Relaxed structures from a DFT study of these cases:
- rutile TiO2 with 1 Lu for Ti and 1 F for O in 8 formula units; lowest arrangement found, stress-free
- anatase TiO2 with 1 Lu for Ti and 1 F for O in 8 formula units; lowest arrangement found, stress-free
- α-PbO2-type TiO2 with 1 Lu for Ti and 1 F for O in 8 formula units; lowest arrangement found, stress-free

They can include metastable forms, forms that only their symmetry keeps from distorting, and reference structures, such as a clean host or a free molecule. Many lattices were held, and may come from another functional. Learned potentials proposed many of the starting structures, and made any amorphous part.

A crystal, started in the rutile structure (LuTi7O15F), loosely relaxed in PBEsol with the lattice free:
{"group": "Cm", "cell": {"a": 13.749, "b": 6.464, "c": 6.722, "beta": 119.14}, "sites": [["F", "2a", 0.4985, 0, 0.1967], ["Lu", "2a", 0.2509, 0, 0.2446], ["O", "2a", 0.0006, 0.5, 0.8087], ["O", "2a", 0.0022, 0, 0.3076], ["O", "2a", 0.0039, 0, 0.6949], ["O", "2a", 0.2506, 0, 0.9289], ["O", "2a", 0.2511, 0, 0.564], ["O", "2a", 0.2514, 0.5, 0.0649], ["O", "2a", 0.2517, 0.5, 0.4414], ["O", "4b", 0.1092, 0.2067, 0.1118], ["O", "4b", 0.1299, 0.3059, 0.6282], ["O", "4b", 0.3725, 0.3046, 0.8715], ["O", "4b", 0.3927, 0.2029, 0.3936], ["Ti", "2a", 0.0046, 0.5, 0.5357], ["Ti", "2a", 0.1231, 0, 0.638], ["Ti", "2a", 0.133, 0.5, 0.1163], ["Ti", "2a", 0.2507, 0.5, 0.7212], ["Ti", "2a", 0.3647, 0, 0.8486], ["Ti", "2a", 0.3824, 0.5, 0.3804], ["Ti", "2a", 0.4974, 0.5, 0.0193]]}

A crystal, started in the rutile structure (LuTi7O15F), loosely relaxed in PBEsol with the lattice free:
{"group": "Imm2", "cell": {"a": 6.485, "b": 12.024, "c": 6.713}, "sites": [["F", "2b", 0, 0.5, 0.6935], ["Lu", "2a", 0, 0, 0.0025], ["O", "2a", 0, 0, 0.3189], ["O", "2a", 0, 0, 0.6838], ["O", "2b", 0, 0.5, 0.3149], ["O", "4d", 0, 0.2461, 0.3075], ["O", "4d", 0, 0.2485, 0.6924], ["O", "8e", 0.194, 0.3794, 0.0016], ["O", "8e", 0.2032, 0.1412, 0.9995], ["Ti", "2b", 0, 0.5, 0.0349], ["Ti", "4d", 0, 0.1195, 0.4994], ["Ti", "4d", 0, 0.2532, 0.9753], ["Ti", "4d", 0, 0.3599, 0.4821]]}

A crystal, started in the rutile structure (1 F, 1 Lu, 15 O and 7 Ti atoms), loosely relaxed in PBEsol with the lattice free:
24
Lattice="4.673 4.6659 0.0027 4.6526 -4.6454 -0.0165 -4.6539 -0.0227 -5.9841" pbc="T T T"
Ti 4.489 -0.058 -5.836
O 0.977 -0.989 -4.758
O -0.922 0.911 -4.689
Ti 2.24 -2.468 -4.547
O 3.73 0.882 -4.489
Ti 2.335 2.451 -4.503
O 0.902 3.736 -4.487
Lu 0.069 -0.077 -3.06
O 1.428 -3.223 -3.036
O 3.213 -1.441 -3.016
O 1.489 1.469 -3.028
O 3.19 3.174 -3.034
Ti 4.577 -0.07 -2.936
O 5.564 -0.919 -1.586
O 3.751 0.896 -1.575
Ti 2.504 -2.456 -1.486
Ti 2.27 2.271 -1.54
O 3.767 -3.746 -1.405
F 0.975 -0.982 -1.358
O 1.429 1.382 -0.062
O 6.094 1.427 -0.062
O 3.27 3.236 -0.072
O 3.218 -1.441 -0.04
Ti 4.745 0.093 -0.046

A crystal, started in the rutile structure (LuTi7O15F), relaxed in PBEsol with the lattice free:
{"group": "Imm2", "cell": {"a": 6.464, "b": 12.029, "c": 6.676}, "sites": [["F", "2b", 0, 0.5, 0.1936], ["Lu", "2b", 0, 0.5, 0.5109], ["O", "2a", 0, 0, 0.188], ["O", "2a", 0, 0, 0.8097], ["O", "2b", 0, 0.5, 0.8268], ["O", "4d", 0, 0.251, 0.1925], ["O", "4d", 0, 0.2532, 0.8031], ["O", "8e", 0.1956, 0.121, 0.5019], ["O", "8e", 0.2046, 0.3592, 0.4965], ["Ti", "2a", 0, 0, 0.5258], ["Ti", "4d", 0, 0.1238, 0.0098], ["Ti", "4d", 0, 0.2464, 0.4799], ["Ti", "4d", 0, 0.3657, 0.9774]]}

A crystal, started in the rutile structure (LuTi7O15F), relaxed in r2SCAN+rVV10 with the lattice free:
{"group": "Imm2", "cell": {"a": 6.458, "b": 12.069, "c": 6.652}, "sites": [["F", "2b", 0, 0.5, 0.1926], ["Lu", "2b", 0, 0.5, 0.5106], ["O", "2a", 0, 0, 0.1892], ["O", "2a", 0, 0, 0.8092], ["O", "2b", 0, 0.5, 0.8266], ["O", "4d", 0, 0.2508, 0.193], ["O", "4d", 0, 0.2534, 0.8026], ["O", "8e", 0.1958, 0.1213, 0.5023], ["O", "8e", 0.2046, 0.3597, 0.4961], ["Ti", "2a", 0, 0, 0.5228], ["Ti", "4d", 0, 0.1239, 0.0092], ["Ti", "4d", 0, 0.2468, 0.4818], ["Ti", "4d", 0, 0.3659, 0.9779]]}

A crystal, started in the rutile structure (LuTi7O15F), relaxed in LDA with the lattice free:
{"group": "Imm2", "cell": {"a": 6.414, "b": 11.95, "c": 6.582}, "sites": [["F", "2b", 0, 0.5, 0.1921], ["Lu", "2b", 0, 0.5, 0.5103], ["O", "2a", 0, 0, 0.1918], ["O", "2a", 0, 0, 0.8094], ["O", "2b", 0, 0.5, 0.8271], ["O", "4d", 0, 0.2514, 0.1928], ["O", "4d", 0, 0.2519, 0.8016], ["O", "8e", 0.1964, 0.1211, 0.5017], ["O", "8e", 0.2048, 0.3594, 0.4973], ["Ti", "2a", 0, 0, 0.5184], ["Ti", "4d", 0, 0.1234, 0.0079], ["Ti", "4d", 0, 0.2464, 0.4833], ["Ti", "4d", 0, 0.3655, 0.9785]]}

A crystal, started in the columbite structure (1 F, 1 Lu, 15 O and 7 Ti atoms), loosely relaxed in PBEsol with the lattice free:
24
Lattice="0.0441 0.0025 4.937 4.5785 5.5155 0.0436 -4.6712 5.5923 -0.0379" pbc="T T T"
O -1.108 4.864 0.348
O -1.491 7.795 0.283
O -1.251 2.102 0.407
O 3.525 4.86 0.435
Lu -0.011 6.611 1.172
Ti -0.06 0.968 1.257
Ti 2.306 3.723 1.317
Ti -2.341 3.788 1.289
O 1.232 2.094 2.084
O 1.034 4.832 2.073
O -3.591 4.93 2.081
O 1.374 7.787 2.192
O -1.286 8.969 2.816
O -1.221 3.514 2.869
F -1.207 6.217 2.943
O 3.556 6.166 2.905
Ti 0.04 4.543 3.748
Ti 2.355 7.35 3.72
Ti -2.545 7.499 3.772
Ti -0.012 10.064 3.755
O 1.082 6.157 4.336
O -3.625 6.2 4.509
O 1.197 3.397 4.562
O 1.177 8.936 4.648

A crystal, started in the columbite structure (1 F, 1 Lu, 15 O and 7 Ti atoms), loosely relaxed in PBEsol with the lattice free:
24
Lattice="-0.0191 -0.0071 4.9449 4.6156 5.5259 -0.0257 -4.6477 5.5525 0.0098" pbc="T T T"
O 3.737 4.986 0.236
O -1.271 2.12 0.362
O -1.097 4.888 0.45
F -1.256 7.625 0.408
Ti -0.033 0.946 1.115
Ti -2.364 3.727 1.243
Lu 2.296 3.852 1.2
Ti 0.06 6.386 1.364
O 1.249 2.052 2.004
O -3.576 4.876 2.037
O 1.231 7.651 2.081
O 0.899 5.001 2.215
O 3.507 6.154 2.736
O -1.317 3.399 2.874
O -1.126 6.22 2.9
O -1.233 8.912 3.001
Ti -2.445 7.36 3.551
Ti 0.038 10.063 3.647
Ti 2.301 7.25 3.68
Ti -0.139 4.531 3.778
O 1.138 3.376 4.387
O -3.552 6.238 4.504
O 1.243 8.929 4.53
O 1.053 6.157 4.649

A crystal, started in the columbite structure (1 F, 1 Lu, 15 O and 7 Ti atoms), loosely relaxed in PBEsol with the lattice free:
24
Lattice="0.0544 0.0168 4.9479 4.594 5.5089 0.0692 -4.6617 5.565 -0.0316" pbc="T T T"
O -1.488 2.252 0.265
O 3.556 4.796 0.424
O -1.047 4.869 0.429
O -1.234 7.619 0.443
Lu 0.052 1.094 1.15
Ti -2.263 3.743 1.35
Ti -0.043 6.498 1.285
Ti 2.325 3.713 1.356
O -3.561 4.856 2.026
O 1.237 7.641 2.121
O 1.458 2.202 2.228
O 1.087 4.862 2.164
O -1.217 3.414 2.838
O -0.998 6.16 2.898
O -1.213 8.994 2.91
O 3.522 6.137 3.029
Ti -2.209 7.331 3.718
Ti 2.285 7.272 3.736
Ti -0.108 10.233 3.685
Ti 0.099 4.527 3.812
O -3.432 6.136 4.357
O 1.061 6.135 4.589
F 1.162 8.973 4.556
O 1.255 3.348 4.701

A crystal, started in the columbite structure (1 F, 1 Lu, 15 O and 7 Ti atoms), loosely relaxed in PBEsol with the lattice free:
24
Lattice="0.0528 0.0098 4.9587 4.6355 5.5547 0.0597 -4.6173 5.5395 -0.038" pbc="T T T"
O -1.428 7.775 0.25
O -1.215 2.079 0.428
O -1.059 4.815 0.374
O 3.585 4.885 0.438
Ti 2.201 3.754 1.052
Lu 0.037 6.602 1.204
Ti -0.031 0.975 1.317
Ti -2.246 3.721 1.296
O 1.28 2.112 2.063
O 1.087 4.819 2.064
O -3.539 4.869 2.097
O 1.454 7.765 2.226
F -1.167 8.958 2.793
O -1.174 3.458 2.879
O -1.086 6.192 3.003
O 3.658 6.183 2.955
Ti -0.007 4.635 3.677
Ti -2.351 7.31 3.695
Ti 2.394 7.358 3.772
Ti 0.202 10.187 3.844
O 1.212 6.147 4.413
O 1.255 3.452 4.487
O -3.523 6.13 4.55
O 1.301 8.94 4.68

A crystal, started in the columbite structure (1 F, 1 Lu, 15 O and 7 Ti atoms), loosely relaxed in PBEsol with the lattice free:
24
Lattice="-0.0375 0.0126 4.9543 4.5941 5.53 -0.0207 -4.64 5.568 0.0487" pbc="T T T"
O -1.098 4.922 0.333
F -1.25 2.132 0.408
O 3.489 4.859 0.427
O -1.2 7.719 0.575
Ti 2.249 3.719 1.234
Ti -0.03 6.494 1.192
Ti 0.05 0.849 1.333
Ti -2.363 3.898 1.293
O 1.147 2.153 1.928
O 1.265 7.7 2.027
O 1.073 4.866 2.059
O -3.562 4.977 2.228
O -0.936 6.101 2.763
O -1.303 3.441 2.851
O 3.495 6.209 2.911
O -1.289 9.063 2.91
Ti 0.003 4.593 3.647
Ti 2.197 7.356 3.576
Lu -2.347 7.296 3.753
Ti -0.136 10.102 3.886
O 1.023 6.244 4.499
O 1.189 3.5 4.554
O 1.221 8.981 4.605
O -3.775 6.112 4.736

A crystal, started in the columbite structure (1 F, 1 Lu, 15 O and 7 Ti atoms), relaxed in PBEsol with the lattice free:
24
Lattice="-0.0397 0.0124 4.9461 4.6428 5.5579 -0.0229 -4.5909 5.5148 0.0506" pbc="T T T"
F 3.68 5.004 0.242
O -1.259 2.094 0.396
O -1.066 4.863 0.45
O -1.229 7.599 0.457
Ti 0.086 1.049 1.246
Ti -2.232 3.668 1.214
Lu 2.287 3.83 1.272
Ti 0.009 6.508 1.343
O -3.573 4.857 2.017
O 1.221 2.109 2.097
O 1.262 7.667 2.106
O 0.879 5.016 2.215
O 3.551 6.169 2.769
O -1.301 3.404 2.873
O -1.123 6.239 2.929
O -1.142 8.942 3.08
Ti 0.156 10.094 3.574
Ti -0.089 4.56 3.743
Ti 2.276 7.276 3.702
Ti -2.293 7.335 3.842
O 1.145 3.399 4.424
O 1.294 8.957 4.527
O -3.572 6.185 4.593
O 1.087 6.181 4.655

A crystal, started in the columbite structure (1 F, 1 Lu, 15 O and 7 Ti atoms), loosely relaxed in r2SCAN+rVV10 with the lattice free:
24
Lattice="-0.0425 0.0097 4.9508 4.6349 5.5467 -0.0285 -4.596 5.5144 0.0503" pbc="T T T"
F 3.676 4.999 0.229
O -1.259 2.094 0.392
O -1.074 4.862 0.45
O -1.232 7.603 0.454
Ti 0.088 1.05 1.24
Ti -2.239 3.664 1.217
Lu 2.281 3.844 1.27
Ti -0.01 6.5 1.339
O -3.577 4.857 2.02
O 1.214 2.112 2.095
O 1.245 7.659 2.107
O 0.874 5.013 2.224
O 3.534 6.147 2.756
O -1.306 3.39 2.875
O -1.139 6.225 2.93
O -1.155 8.931 3.076
Ti 0.149 10.078 3.575
Ti -0.094 4.551 3.747
Ti 2.267 7.255 3.696
Ti -2.297 7.337 3.838
O 1.134 3.389 4.434
O 1.274 8.935 4.531
O -3.575 6.178 4.592
O 1.082 6.158 4.663

A crystal, started in the columbite structure (1 F, 1 Lu, 15 O and 7 Ti atoms), loosely relaxed in LDA with the lattice free:
24
Lattice="-0.0467 0.0059 4.9069 4.5964 5.4722 -0.0368 -4.5738 5.4538 0.0498" pbc="T T T"
F 3.648 4.935 0.203
O -1.258 2.066 0.383
O -1.072 4.81 0.454
O -1.242 7.518 0.456
Ti 0.087 1.037 1.22
Ti -2.238 3.607 1.211
Lu 2.269 3.807 1.262
Ti -0.035 6.41 1.322
O -3.563 4.804 1.986
O 1.21 2.089 2.079
O 1.229 7.567 2.072
O 0.857 4.949 2.211
O 3.499 6.056 2.706
O -1.307 3.341 2.855
O -1.141 6.145 2.906
O -1.165 8.812 3.054
Ti 0.14 9.962 3.531
Ti 2.238 7.158 3.646
Ti -0.104 4.5 3.725
Ti -2.295 7.26 3.799
O 1.119 3.338 4.403
O -3.573 6.1 4.542
O 1.258 8.818 4.472
O 1.054 6.077 4.622
